Relaxed structures from a DFT study of a neutral P atom on Si's site in clean Si(001)-2×1, with its top layer of Ge

They can include metastable forms and reference structures, such as a clean host or a free molecule. Learned potentials proposed many of the starting structures, and made any amorphous part.

A slab (Ge16H32PSi207, net moment 1 μB), relaxed in r2SCAN+rVV10 with the first 64 atoms held:
256
Lattice="15.3748 0 0 0 15.3748 0 0 0 32.5" pbc="T T F"
H 1.133 1.922 6
H 2.711 1.922 6
H 4.977 1.922 6
H 6.554 1.922 6
H 8.82 1.922 6
H 10.398 1.922 6
H 12.664 1.922 6
H 14.242 1.922 6
H 1.133 5.766 6
H 2.711 5.766 6
H 4.977 5.766 6
H 6.554 5.766 6
H 8.82 5.766 6
H 10.398 5.766 6
H 12.664 5.766 6
H 14.242 5.766 6
H 1.133 9.609 6
H 2.711 9.609 6
H 4.977 9.609 6
H 6.554 9.609 6
H 8.82 9.609 6
H 10.398 9.609 6
H 12.664 9.609 6
H 14.242 9.609 6
H 1.133 13.453 6
H 2.711 13.453 6
H 4.977 13.453 6
H 6.554 13.453 6
H 8.82 13.453 6
H 10.398 13.453 6
H 12.664 13.453 6
H 14.242 13.453 6
Si 0 1.922 6.968
Si 3.844 1.922 6.968
Si 7.687 1.922 6.968
Si 11.531 1.922 6.968
Si 0 5.766 6.968
Si 3.844 5.766 6.968
Si 7.687 5.766 6.968
Si 11.531 5.766 6.968
Si 0 9.609 6.968
Si 3.844 9.609 6.968
Si 7.687 9.609 6.968
Si 11.531 9.609 6.968
Si 0 13.453 6.968
Si 3.844 13.453 6.968
Si 7.687 13.453 6.968
Si 11.531 13.453 6.968
Si 0 0 8.327
Si 3.844 0 8.327
Si 7.687 0 8.327
Si 11.531 0 8.327
Si 0 3.844 8.327
Si 3.844 3.844 8.327
Si 7.687 3.844 8.327
Si 11.531 3.844 8.327
Si 0 7.687 8.327
Si 3.844 7.687 8.327
Si 7.687 7.687 8.327
Si 11.531 7.687 8.327
Si 0 11.531 8.327
Si 3.844 11.531 8.327
Si 7.687 11.531 8.327
Si 11.531 11.531 8.327
Si 1.922 0 9.681
Si 5.765 0 9.687
Si 9.609 0 9.681
Si 13.453 -0.001 9.688
Si 1.922 3.843 9.681
Si 5.766 3.843 9.687
Si 9.609 3.843 9.681
Si 13.453 3.843 9.687
Si 1.922 7.688 9.681
Si 5.765 7.688 9.687
Si 9.609 7.688 9.681
Si 13.453 7.688 9.687
Si 1.922 11.531 9.681
Si 5.766 11.531 9.687
Si 9.609 11.531 9.681
Si 13.453 11.532 9.688
Si 1.921 1.921 11.037
Si 5.766 1.921 11.048
Si 9.61 1.921 11.037
Si 13.453 1.921 11.047
Si 1.921 5.766 11.037
Si 5.766 5.766 11.047
Si 9.61 5.766 11.037
Si 13.453 5.766 11.048
Si 1.921 9.61 11.037
Si 5.766 9.61 11.048
Si 9.61 9.61 11.037
Si 13.453 9.61 11.047
Si 1.922 13.453 11.037
Si 5.766 13.453 11.049
Si 9.609 13.453 11.037
Si 13.453 13.453 11.051
Si 0.006 1.92 12.401
Si 3.837 1.921 12.401
Si 7.694 1.921 12.401
Si 11.525 1.921 12.401
Si 0.006 5.765 12.401
Si 3.837 5.766 12.4
Si 7.694 5.765 12.4
Si 11.525 5.766 12.401
Si 0.006 9.61 12.401
Si 3.837 9.611 12.401
Si 7.694 9.61 12.401
Si 11.525 9.611 12.401
Si 0.008 13.453 12.404
Si 3.837 13.453 12.402
Si 7.694 13.453 12.402
Si 11.523 13.453 12.404
Si 0.013 0 13.763
Si 3.835 0 13.761
Si 7.701 -0.001 13.761
Si 11.523 0.001 13.763
Si 0.005 3.842 13.759
Si 3.83 3.843 13.758
Si 7.695 3.843 13.759
Si 11.52 3.843 13.759
Si 0.011 7.688 13.759
Si 3.836 7.688 13.759
Si 7.702 7.688 13.758
Si 11.526 7.689 13.759
Si 0.008 11.53 13.763
Si 3.83 11.532 13.761
Si 7.696 11.531 13.761
Si 11.518 11.531 13.763
Si 1.926 0.001 15.144
Si 9.611 0.002 15.144
Si 1.917 3.842 15.138
Si 5.762 3.841 15.095
Si 9.607 3.842 15.138
Si 13.449 3.842 15.099
Si 1.924 7.689 15.138
Si 5.77 7.69 15.094
Si 9.614 7.689 15.138
Si 13.456 7.689 15.099
Si 1.92 11.529 15.144
Si 5.762 11.533 15.098
Si 9.605 11.53 15.144
Si 13.45 11.534 15.1
Si 5.769 15.373 15.098
Si 13.456 15.372 15.1
Si 5.765 1.921 16.446
Si 13.45 1.919 16.448
Si 5.766 5.766 16.441
Si 13.453 5.766 16.447
Si 5.767 9.61 16.446
Si 13.456 9.612 16.448
Si 1.92 1.925 16.512
Si 9.608 1.925 16.513
Si 1.914 5.765 16.5
Si 9.617 5.766 16.5
Si 1.924 9.605 16.513
Si 9.611 9.606 16.512
Si 1.917 13.452 16.51
Si 5.766 13.453 16.451
Si 9.614 13.454 16.51
Si 13.453 13.453 16.455
Si 3.878 1.919 17.839
Si 7.649 1.919 17.841
Si 11.561 1.92 17.84
Si 15.34 1.915 17.837
Si 3.87 5.764 17.821
Si 7.661 5.767 17.821
Si 11.564 5.764 17.838
Si 15.342 5.768 17.838
Si 3.882 9.612 17.841
Si 7.653 9.612 17.839
Si 11.567 9.616 17.837
Si 15.345 9.611 17.84
Si 3.87 13.451 17.834
Si 7.661 13.455 17.834
Si 11.563 13.453 17.846
Si 15.343 13.452 17.846
Si 11.56 0.002 19.204
Si 15.307 0 19.207
Si 11.597 3.841 19.198
Si 15.332 3.84 19.187
Si 3.89 3.854 19.19
Si 7.668 3.856 19.188
Si 3.863 7.675 19.188
Si 7.641 7.677 19.19
Si 11.574 7.691 19.187
Si 15.309 7.69 19.198
Si 3.904 11.533 19.199
Si 7.667 11.535 19.194
Si 11.6 11.531 19.207
Si 15.346 11.529 19.204
Si 3.864 15.371 19.195
Si 7.628 15.372 19.199
Si 1.925 3.829 20.448
Si 9.606 7.703 20.449
Si 9.589 0 20.471
Si 9.63 3.833 20.46
Si 1.901 7.699 20.46
Si 1.943 11.532 20.471
Si 9.633 11.536 20.469
Si 1.898 15.37 20.47
Si 5.738 0.001 20.632
Si 5.786 3.843 20.628
Si 5.746 7.688 20.629
Si 5.793 11.53 20.632
Si 13.427 0.004 20.661
Si 13.474 3.843 20.653
Si 13.432 7.687 20.653
Si 13.479 11.527 20.661
Si 1.915 1.921 21.801
Si 9.599 1.921 21.812
Si 1.926 5.758 21.755
Si 9.605 5.773 21.755
Si 1.932 9.611 21.812
Si 9.616 9.612 21.801
Si 1.921 13.451 21.811
Si 9.61 13.454 21.811
Si 5.759 1.921 22.037
P 5.766 5.765 21.982
Si 13.453 5.765 22.043
Si 5.773 9.61 22.037
Si 5.765 13.453 22.039
Si 13.453 13.453 22.048
Si 13.449 1.929 22.056
Si 13.457 9.601 22.056
Si 3.777 5.639 23.233
Si 7.755 5.891 23.233
Si 0.085 1.793 23.312
Si 7.749 1.767 23.295
Si 3.761 2.045 23.284
Si 11.436 2.059 23.311
Si 11.423 5.649 23.285
Si 0.108 5.88 23.284
Si 0.095 9.471 23.312
Si 7.77 9.486 23.284
Si 11.446 9.737 23.312
Si 3.783 9.765 23.296
Si 3.767 13.329 23.302
Si 11.451 13.329 23.309
Si 0.08 13.575 23.309
Si 7.764 13.576 23.302
Ge 2.912 0.001 24.115
Ge 10.59 0.003 24.117
Ge 0.972 3.841 24.107
Ge 8.556 3.829 24.084
Ge 2.974 7.702 24.082
Ge 10.558 7.689 24.105
Ge 0.94 11.526 24.119
Ge 8.619 11.529 24.117
Ge 3.381 3.855 24.88
Ge 10.927 3.869 24.897
Ge 0.604 7.661 24.896
Ge 8.151 7.675 24.879
Ge 3.319 11.541 24.914
Ge 10.991 11.534 24.911
Ge 0.541 15.371 24.91
Ge 8.213 15.364 24.912

A slab (Ge16H32PSi207, net moment 1 μB), relaxed in r2SCAN+rVV10 with the first 64 atoms held:
256
Lattice="15.3748 0 0 0 15.3748 0 0 0 32.5" pbc="T T F"
H 1.133 1.922 6
H 2.711 1.922 6
H 4.977 1.922 6
H 6.554 1.922 6
H 8.82 1.922 6
H 10.398 1.922 6
H 12.664 1.922 6
H 14.242 1.922 6
H 1.133 5.766 6
H 2.711 5.766 6
H 4.977 5.766 6
H 6.554 5.766 6
H 8.82 5.766 6
H 10.398 5.766 6
H 12.664 5.766 6
H 14.242 5.766 6
H 1.133 9.609 6
H 2.711 9.609 6
H 4.977 9.609 6
H 6.554 9.609 6
H 8.82 9.609 6
H 10.398 9.609 6
H 12.664 9.609 6
H 14.242 9.609 6
H 1.133 13.453 6
H 2.711 13.453 6
H 4.977 13.453 6
H 6.554 13.453 6
H 8.82 13.453 6
H 10.398 13.453 6
H 12.664 13.453 6
H 14.242 13.453 6
Si 0 1.922 6.968
Si 3.844 1.922 6.968
Si 7.687 1.922 6.968
Si 11.531 1.922 6.968
Si 0 5.766 6.968
Si 3.844 5.766 6.968
Si 7.687 5.766 6.968
Si 11.531 5.766 6.968
Si 0 9.609 6.968
Si 3.844 9.609 6.968
Si 7.687 9.609 6.968
Si 11.531 9.609 6.968
Si 0 13.453 6.968
Si 3.844 13.453 6.968
Si 7.687 13.453 6.968
Si 11.531 13.453 6.968
Si 0 0 8.327
Si 3.844 0 8.327
Si 7.687 0 8.327
Si 11.531 0 8.327
Si 0 3.844 8.327
Si 3.844 3.844 8.327
Si 7.687 3.844 8.327
Si 11.531 3.844 8.327
Si 0 7.687 8.327
Si 3.844 7.687 8.327
Si 7.687 7.687 8.327
Si 11.531 7.687 8.327
Si 0 11.531 8.327
Si 3.844 11.531 8.327
Si 7.687 11.531 8.327
Si 11.531 11.531 8.327
Si 1.922 -0.001 9.682
Si 5.766 0 9.687
Si 9.609 0 9.681
Si 13.453 0 9.687
Si 1.922 3.843 9.682
Si 5.766 3.844 9.687
Si 9.609 3.843 9.681
Si 13.453 3.843 9.687
Si 1.922 7.688 9.682
Si 5.766 7.688 9.687
Si 9.609 7.688 9.681
Si 13.453 7.688 9.687
Si 1.922 11.532 9.682
Si 5.765 11.531 9.687
Si 9.609 11.532 9.681
Si 13.453 11.531 9.687
Si 1.922 1.921 11.038
Si 5.766 1.921 11.047
Si 9.609 1.921 11.037
Si 13.453 1.921 11.047
Si 1.922 5.766 11.038
Si 5.765 5.766 11.047
Si 9.609 5.766 11.037
Si 13.453 5.766 11.047
Si 1.922 9.61 11.038
Si 5.765 9.61 11.047
Si 9.609 9.61 11.037
Si 13.453 9.61 11.047
Si 1.922 13.453 11.041
Si 5.766 13.453 11.047
Si 9.609 13.453 11.038
Si 13.453 13.453 11.047
Si 0.005 1.92 12.402
Si 3.839 1.921 12.401
Si 7.694 1.92 12.401
Si 11.525 1.921 12.401
Si 0.005 5.765 12.401
Si 3.838 5.766 12.401
Si 7.693 5.766 12.4
Si 11.525 5.766 12.4
Si 0.005 9.61 12.401
Si 3.838 9.611 12.402
Si 7.693 9.61 12.401
Si 11.525 9.611 12.401
Si 0.004 13.452 12.403
Si 3.84 13.454 12.403
Si 7.693 13.453 12.402
Si 11.525 13.453 12.401
Si 0.005 -0.001 13.762
Si 3.836 0.001 13.763
Si 7.694 -0.001 13.762
Si 11.519 0 13.76
Si 0.012 3.842 13.759
Si 3.838 3.843 13.759
Si 7.7 3.843 13.758
Si 11.526 3.843 13.759
Si 0.006 7.688 13.759
Si 3.831 7.689 13.759
Si 7.693 7.688 13.759
Si 11.519 7.688 13.758
Si 0.008 11.53 13.763
Si 3.839 11.532 13.762
Si 7.699 11.531 13.76
Si 11.524 11.532 13.762
Si 5.766 0.002 15.107
Si 1.926 3.842 15.137
Si 5.77 3.842 15.098
Si 9.614 3.842 15.136
Si 13.457 3.841 15.099
Si 1.918 7.689 15.137
Si 5.762 7.69 15.099
Si 9.605 7.689 15.136
Si 13.448 7.689 15.098
Si 1.924 11.533 15.137
Si 5.772 11.533 15.103
Si 9.612 11.534 15.139
Si 13.452 11.529 15.107
Si 1.92 15.373 15.137
Si 9.606 15.372 15.139
Si 13.447 15.372 15.103
Si 5.762 5.765 16.445
Si 13.457 5.766 16.445
Si 1.924 1.919 16.502
Si 5.772 1.927 16.458
Si 9.612 1.92 16.503
Si 13.454 1.921 16.453
Si 1.922 5.766 16.502
Si 9.609 5.765 16.499
Si 1.919 9.612 16.502
Si 5.765 9.61 16.453
Si 9.607 9.611 16.503
Si 13.446 9.605 16.458
Si 1.922 13.453 16.506
Si 5.77 13.454 16.458
Si 9.609 13.453 16.511
Si 13.448 13.452 16.458
Si 3.873 1.92 17.836
Si 7.67 1.923 17.845
Si 11.557 1.912 17.838
Si 15.351 1.916 17.834
Si 3.871 5.768 17.834
Si 7.657 5.764 17.827
Si 11.561 5.767 17.827
Si 15.347 5.764 17.834
Si 3.867 9.615 17.834
Si 7.661 9.619 17.838
Si 11.548 9.608 17.845
Si 15.345 9.611 17.836
Si 3.872 13.454 17.838
Si 7.664 13.454 17.848
Si 11.555 13.451 17.848
Si 15.346 13.452 17.838
Si 3.911 0 19.196
Si 7.67 0.004 19.207
Si 11.592 -0.001 19.21
Si 3.87 3.844 19.189
Si 11.577 3.846 19.181
Si 15.32 3.839 19.188
Si 7.629 3.853 19.201
Si 3.898 7.693 19.188
Si 7.641 7.685 19.181
Si 11.589 7.678 19.201
Si 15.348 7.687 19.189
Si 3.868 11.533 19.198
Si 7.627 11.532 19.211
Si 11.548 11.527 19.207
Si 15.308 11.532 19.197
Si 15.35 15.373 19.198
Si 1.947 0 20.462
Si 9.635 0.015 20.488
Si 1.904 3.845 20.462
Si 9.613 3.843 20.455
Si 1.94 7.688 20.461
Si 9.606 7.688 20.455
Si 1.896 11.534 20.462
Si 9.584 11.516 20.488
Si 5.792 -0.001 20.644
Si 5.74 3.836 20.637
Si 13.44 3.832 20.632
Si 5.778 7.698 20.632
Si 13.479 7.695 20.637
Si 5.738 11.534 20.65
Si 13.426 11.531 20.644
Si 13.481 15.372 20.65
P 9.609 5.765 21.709
Si 1.926 1.923 21.799
Si 9.622 1.945 21.848
Si 1.922 5.767 21.804
Si 1.918 9.611 21.799
Si 9.597 9.586 21.848
Si 1.922 13.455 21.805
Si 9.609 13.453 21.818
Si 5.766 1.918 22.035
Si 13.458 1.921 22.039
Si 5.782 5.77 21.998
Si 13.437 5.761 21.999
Si 5.761 9.61 22.039
Si 13.453 9.613 22.035
Si 13.451 13.449 22.041
Si 5.767 13.456 22.041
Si 7.834 5.676 23.205
Si 11.384 5.855 23.205
Si 3.768 1.791 23.3
Si 11.477 1.777 23.33
Si 0.085 2.05 23.298
Si 7.757 2.055 23.307
Si 0.058 5.635 23.299
Si 3.785 5.893 23.299
Si 3.759 9.478 23.298
Si 11.462 9.475 23.307
Si 0.076 9.738 23.299
Si 7.742 9.753 23.33
Si 0.077 13.32 23.304
Si 7.765 13.339 23.306
Si 3.767 13.583 23.303
Si 11.454 13.566 23.307
Ge 8.62 0.011 24.114
Ge 2.917 3.845 24.109
Ge 10.581 3.807 24.111
Ge 0.926 7.683 24.111
Ge 8.636 7.723 24.114
Ge 2.907 11.531 24.112
Ge 10.597 11.52 24.112
Ge 0.936 15.371 24.115
Ge 8.212 3.904 24.848
Ge 11.006 7.627 24.85
Ge 3.317 0 24.911
Ge 0.534 3.844 24.906
Ge 3.312 7.684 24.907
Ge 0.529 11.527 24.91
Ge 8.229 11.55 24.905
Ge 10.99 15.355 24.906

A slab (Ge16H32PSi207, net moment 1 μB), relaxed in r2SCAN+rVV10 with the first 64 atoms held:
256
Lattice="15.3748 0 0 0 15.3748 0 0 0 32.5" pbc="T T F"
H 1.133 1.922 6
H 2.711 1.922 6
H 4.977 1.922 6
H 6.554 1.922 6
H 8.82 1.922 6
H 10.398 1.922 6
H 12.664 1.922 6
H 14.242 1.922 6
H 1.133 5.766 6
H 2.711 5.766 6
H 4.977 5.766 6
H 6.554 5.766 6
H 8.82 5.766 6
H 10.398 5.766 6
H 12.664 5.766 6
H 14.242 5.766 6
H 1.133 9.609 6
H 2.711 9.609 6
H 4.977 9.609 6
H 6.554 9.609 6
H 8.82 9.609 6
H 10.398 9.609 6
H 12.664 9.609 6
H 14.242 9.609 6
H 1.133 13.453 6
H 2.711 13.453 6
H 4.977 13.453 6
H 6.554 13.453 6
H 8.82 13.453 6
H 10.398 13.453 6
H 12.664 13.453 6
H 14.242 13.453 6
Si 0 1.922 6.968
Si 3.844 1.922 6.968
Si 7.687 1.922 6.968
Si 11.531 1.922 6.968
Si 0 5.766 6.968
Si 3.844 5.766 6.968
Si 7.687 5.766 6.968
Si 11.531 5.766 6.968
Si 0 9.609 6.968
Si 3.844 9.609 6.968
Si 7.687 9.609 6.968
Si 11.531 9.609 6.968
Si 0 13.453 6.968
Si 3.844 13.453 6.968
Si 7.687 13.453 6.968
Si 11.531 13.453 6.968
Si 0 0 8.327
Si 3.844 0 8.327
Si 7.687 0 8.327
Si 11.531 0 8.327
Si 0 3.844 8.327
Si 3.844 3.844 8.327
Si 7.687 3.844 8.327
Si 11.531 3.844 8.327
Si 0 7.687 8.327
Si 3.844 7.687 8.327
Si 7.687 7.687 8.327
Si 11.531 7.687 8.327
Si 0 11.531 8.327
Si 3.844 11.531 8.327
Si 7.687 11.531 8.327
Si 11.531 11.531 8.327
Si 1.922 -0.001 9.682
Si 5.765 0 9.687
Si 9.609 0 9.681
Si 13.453 0 9.687
Si 1.922 3.843 9.682
Si 5.766 3.843 9.687
Si 9.609 3.843 9.681
Si 13.453 3.843 9.687
Si 1.922 7.688 9.682
Si 5.766 7.688 9.687
Si 9.609 7.688 9.681
Si 13.453 7.688 9.687
Si 1.922 11.532 9.682
Si 5.766 11.531 9.687
Si 9.609 11.532 9.681
Si 13.453 11.531 9.687
Si 1.922 1.921 11.038
Si 5.765 1.921 11.047
Si 9.609 1.921 11.037
Si 13.453 1.921 11.047
Si 1.922 5.766 11.038
Si 5.765 5.766 11.047
Si 9.609 5.766 11.037
Si 13.453 5.766 11.047
Si 1.922 9.61 11.038
Si 5.766 9.61 11.047
Si 9.609 9.61 11.037
Si 13.453 9.61 11.047
Si 1.922 13.453 11.041
Si 5.766 13.453 11.047
Si 9.609 13.453 11.038
Si 13.453 13.453 11.047
Si 0.005 1.92 12.401
Si 3.838 1.92 12.402
Si 7.693 1.92 12.401
Si 11.525 1.921 12.401
Si 0.005 5.765 12.401
Si 3.838 5.766 12.401
Si 7.693 5.765 12.4
Si 11.525 5.766 12.4
Si 0.005 9.611 12.402
Si 3.839 9.611 12.401
Si 7.694 9.61 12.401
Si 11.525 9.611 12.401
Si 0.004 13.453 12.403
Si 3.84 13.453 12.403
Si 7.693 13.452 12.401
Si 11.526 13.454 12.401
Si 0.008 0 13.763
Si 3.839 -0.001 13.763
Si 7.699 -0.001 13.76
Si 11.525 0 13.761
Si 0.006 3.842 13.759
Si 3.831 3.843 13.759
Si 7.693 3.843 13.759
Si 11.519 3.844 13.758
Si 0.012 7.688 13.759
Si 3.838 7.689 13.759
Si 7.7 7.688 13.758
Si 11.526 7.688 13.759
Si 0.005 11.532 13.763
Si 3.836 11.531 13.763
Si 7.694 11.531 13.762
Si 11.519 11.532 13.76
Si 13.452 0.002 15.107
Si 1.918 3.842 15.137
Si 5.762 3.841 15.099
Si 9.605 3.842 15.136
Si 13.448 3.842 15.098
Si 1.926 7.689 15.137
Si 5.77 7.689 15.098
Si 9.613 7.689 15.136
Si 13.457 7.69 15.099
Si 1.92 11.533 15.137
Si 5.766 11.53 15.107
Si 9.606 11.534 15.139
Si 13.447 11.533 15.103
Si 1.924 15.373 15.137
Si 5.772 15.373 15.103
Si 9.612 15.372 15.139
Si 5.762 5.766 16.445
Si 13.457 5.765 16.445
Si 1.919 1.919 16.502
Si 5.764 1.921 16.453
Si 9.607 1.92 16.503
Si 13.447 1.927 16.457
Si 1.922 5.766 16.501
Si 9.609 5.765 16.499
Si 1.925 9.612 16.502
Si 5.772 9.605 16.458
Si 9.612 9.611 16.503
Si 13.454 9.61 16.453
Si 1.922 13.453 16.506
Si 5.77 13.452 16.459
Si 9.609 13.453 16.51
Si 13.448 13.454 16.458
Si 3.867 1.916 17.834
Si 7.661 1.912 17.838
Si 11.548 1.923 17.844
Si 15.346 1.92 17.836
Si 3.871 5.764 17.834
Si 7.657 5.767 17.827
Si 11.561 5.763 17.827
Si 15.347 5.768 17.833
Si 3.873 9.611 17.836
Si 7.67 9.608 17.845
Si 11.558 9.618 17.838
Si 15.351 9.615 17.834
Si 3.872 13.453 17.838
Si 7.664 13.451 17.848
Si 11.554 13.454 17.848
Si 15.346 13.454 17.838
Si 7.627 -0.001 19.211
Si 11.548 0.004 19.207
Si 15.308 0 19.196
Si 3.898 3.839 19.188
Si 7.641 3.846 19.181
Si 15.348 3.844 19.188
Si 11.589 3.853 19.201
Si 3.87 7.687 19.189
Si 7.629 7.678 19.202
Si 11.577 7.685 19.181
Si 15.321 7.693 19.188
Si 3.911 11.532 19.196
Si 7.671 11.526 19.207
Si 11.592 11.532 19.21
Si 15.35 11.534 19.198
Si 3.868 15.373 19.198
Si 1.896 0 20.462
Si 9.584 0.014 20.488
Si 1.939 3.846 20.462
Si 9.605 3.842 20.455
Si 1.904 7.688 20.462
Si 9.613 7.688 20.455
Si 1.947 11.534 20.462
Si 9.635 11.515 20.488
Si 13.426 0 20.644
Si 5.778 3.832 20.632
Si 13.479 3.836 20.637
Si 5.74 7.694 20.637
Si 13.44 7.699 20.631
Si 5.792 11.531 20.644
Si 13.48 11.534 20.649
Si 5.738 15.371 20.65
P 9.608 5.765 21.708
Si 1.917 1.923 21.799
Si 9.596 1.944 21.848
Si 1.922 5.767 21.804
Si 1.927 9.611 21.8
Si 9.621 9.586 21.849
Si 1.922 13.454 21.805
Si 9.609 13.452 21.818
Si 5.76 1.92 22.039
Si 13.453 1.918 22.034
Si 5.782 5.76 21.999
Si 13.436 5.771 21.998
Si 5.765 9.612 22.035
Si 13.458 9.61 22.039
Si 5.767 13.449 22.041
Si 13.451 13.457 22.04
Si 11.383 5.677 23.204
Si 7.835 5.854 23.205
Si 0.075 1.789 23.3
Si 7.742 1.777 23.33
Si 3.759 2.052 23.298
Si 11.462 2.058 23.306
Si 3.786 5.636 23.299
Si 0.058 5.892 23.298
Si 0.085 9.477 23.298
Si 7.756 9.474 23.308
Si 3.768 9.74 23.3
Si 11.477 9.755 23.331
Si 3.767 13.322 23.305
Si 11.454 13.341 23.306
Si 0.077 13.582 23.303
Si 7.765 13.565 23.307
Ge 10.598 0.014 24.112
Ge 0.924 3.844 24.11
Ge 8.636 3.806 24.115
Ge 2.918 7.685 24.109
Ge 10.58 7.726 24.11
Ge 0.937 11.53 24.114
Ge 8.621 11.518 24.114
Ge 2.907 15.373 24.113
Ge 11.007 3.907 24.849
Ge 8.212 7.625 24.849
Ge 0.528 -0.001 24.91
Ge 3.31 3.846 24.906
Ge 0.534 7.683 24.905
Ge 3.316 11.529 24.912
Ge 10.989 11.552 24.905
Ge 8.229 15.354 24.905
